Relaxed structures: La0.5Bi0.5ScO3/CaSnO3 on La0.5Bi0.5ScO3(001)

Each layer is strained to the substrate's lattice, and an alloy is one ordered cell. In a superlattice, the layers' middles were held while the interfaces relaxed.

Bulk CaSnO3, strained in its (001) plane, started from a⁻a⁻c⁺ tilts (CaSnO3), relaxed in r2SCAN:
{"group": "Pnma", "cell": {"a": 5.715, "b": 7.79, "c": 5.715}, "sites": [["Ca", "4c", 0.0478, 0.75, 0.4892], ["O", "4c", 0.0397, 0.25, 0.1043], ["O", "8d", 0.2039, 0.0531, 0.7024], ["Sn", "4a", 0, 0, 0]]}

Bulk CaSnO3, strained in its (001) plane, started from a⁻a⁻c⁻ tilts (CaSnO3), relaxed in r2SCAN:
{"group": "C2/c", "cell": {"a": 9.694, "b": 5.715, "c": 5.715, "beta": 126.13}, "sites": [["Ca", "4e", 0, 0.2718, 0.25], ["O", "4e", 0, 0.1393, 0.75], ["O", "8f", 0.1894, 0.4998, 0.1896], ["Sn", "4c", 0.25, 0.25, 0]]}

A superlattice of the two layers (6 Bi, 11 Ca, 7 La, 72 O, 13 Sc and 11 Sn atoms), relaxed in r2SCAN:
120
Lattice="5.715 0 0 0 5.715 0 0 0 47.7317" pbc="T T T"
Sc 2.899 2.835 0.04
Sn 5.688 5.669 0.008
O 3.974 1.059 0.333
O 4.622 3.951 0.352
O 0.606 0.237 1.941
Ca 5.694 2.591 1.969
O 2.286 3.075 1.968
Ca 2.913 5.429 1.971
O 4.026 1.17 3.475
O 4.568 4.032 3.472
Sn 0.004 0.006 3.898
Sn 2.859 2.862 3.893
O 1.155 1.695 4.316
O 1.704 4.563 4.319
Ca 2.796 0.277 5.844
O 3.456 2.634 5.841
Ca 0.064 3.135 5.842
O 5.115 5.488 5.846
O 1.157 1.692 7.376
O 1.701 4.55 7.376
Sn 0 0 7.79
Sn 2.857 2.857 7.79
O 4.014 1.165 8.204
O 4.558 4.023 8.204
O 0.596 0.227 9.737
Ca 5.653 2.584 9.737
O 2.261 3.084 9.737
Ca 2.919 5.442 9.737
O 4.014 1.165 11.271
O 4.558 4.023 11.271
Sn 0 0 11.685
Sn 2.857 2.857 11.685
O 1.157 1.692 12.098
O 1.701 4.55 12.098
Ca 2.796 0.273 13.632
O 3.454 2.631 13.632
Ca 0.062 3.131 13.632
O 5.119 5.488 13.632
O 1.157 1.691 15.163
O 1.706 4.554 15.175
Sn 0 0 15.578
Sn 2.857 2.854 15.576
O 4.017 1.167 15.995
O 4.56 4.019 15.98
O 0.595 0.234 17.528
Ca 5.65 2.588 17.517
O 2.25 3.07 17.522
Ca 2.917 5.432 17.504
O 4.519 4.048 18.995
O 3.999 1.151 19.068
Sn 2.863 2.855 19.465
Sn 5.697 5.699 19.467
O 1.169 1.671 19.921
O 1.675 4.527 19.869
O 3.433 2.73 21.414
O 5.194 5.478 21.426
La 2.809 0.241 21.535
Ca 0.063 3.115 21.551
O 1.183 1.689 23.004
O 1.741 4.588 23.112
Sc 2.83 2.852 23.448
Sc 0.028 0.035 23.477
O 3.953 1.093 23.764
O 4.599 3.977 23.91
Bi 5.661 2.717 25.443
O 0.539 0.165 25.486
O 2.228 3.023 25.478
La 2.893 5.49 25.477
O 4.578 3.991 26.984
O 3.942 1.102 27.155
Sc -0.001 0.009 27.5
Sc 2.861 2.858 27.5
O 1.758 4.603 27.853
O 1.143 1.724 28.004
La 2.827 0.231 29.518
O 3.5 2.715 29.52
Bi 0.069 3.044 29.517
O 5.171 5.521 29.522
O 1.135 1.728 31.042
O 1.763 4.607 31.193
Sc 0 0 31.541
Sc 2.857 2.857 31.541
O 3.952 1.108 31.89
O 4.58 3.987 32.041
O 0.543 0.194 33.565
Bi 5.653 2.674 33.565
O 2.219 3.005 33.565
La 2.888 5.486 33.565
O 4.58 3.987 35.089
O 3.952 1.108 35.24
Sc 0 0 35.589
Sc 2.857 2.857 35.589
O 1.763 4.607 35.937
O 1.135 1.728 36.088
La 2.827 0.229 37.613
O 3.496 2.71 37.613
Bi 0.062 3.041 37.613
O 5.172 5.521 37.613
O 1.136 1.725 39.136
O 1.764 4.606 39.291
Sc 0.001 0 39.633
Sc 2.856 2.854 39.637
O 3.956 1.108 39.987
O 4.58 3.987 40.141
O 0.542 0.188 41.66
Bi 5.649 2.675 41.663
O 2.217 2.995 41.659
La 2.892 5.478 41.661
O 4.577 3.986 43.192
O 3.957 1.098 43.34
Sc 2.85 2.846 43.687
Sc 0.011 5.708 43.666
O 1.771 4.607 44.009
O 1.148 1.705 44.194
La 2.806 0.221 45.685
O 3.467 2.678 45.708
O 5.188 5.538 45.718
Bi 0.038 3.013 45.753
O 1.109 1.66 47.256
O 1.67 4.535 47.298
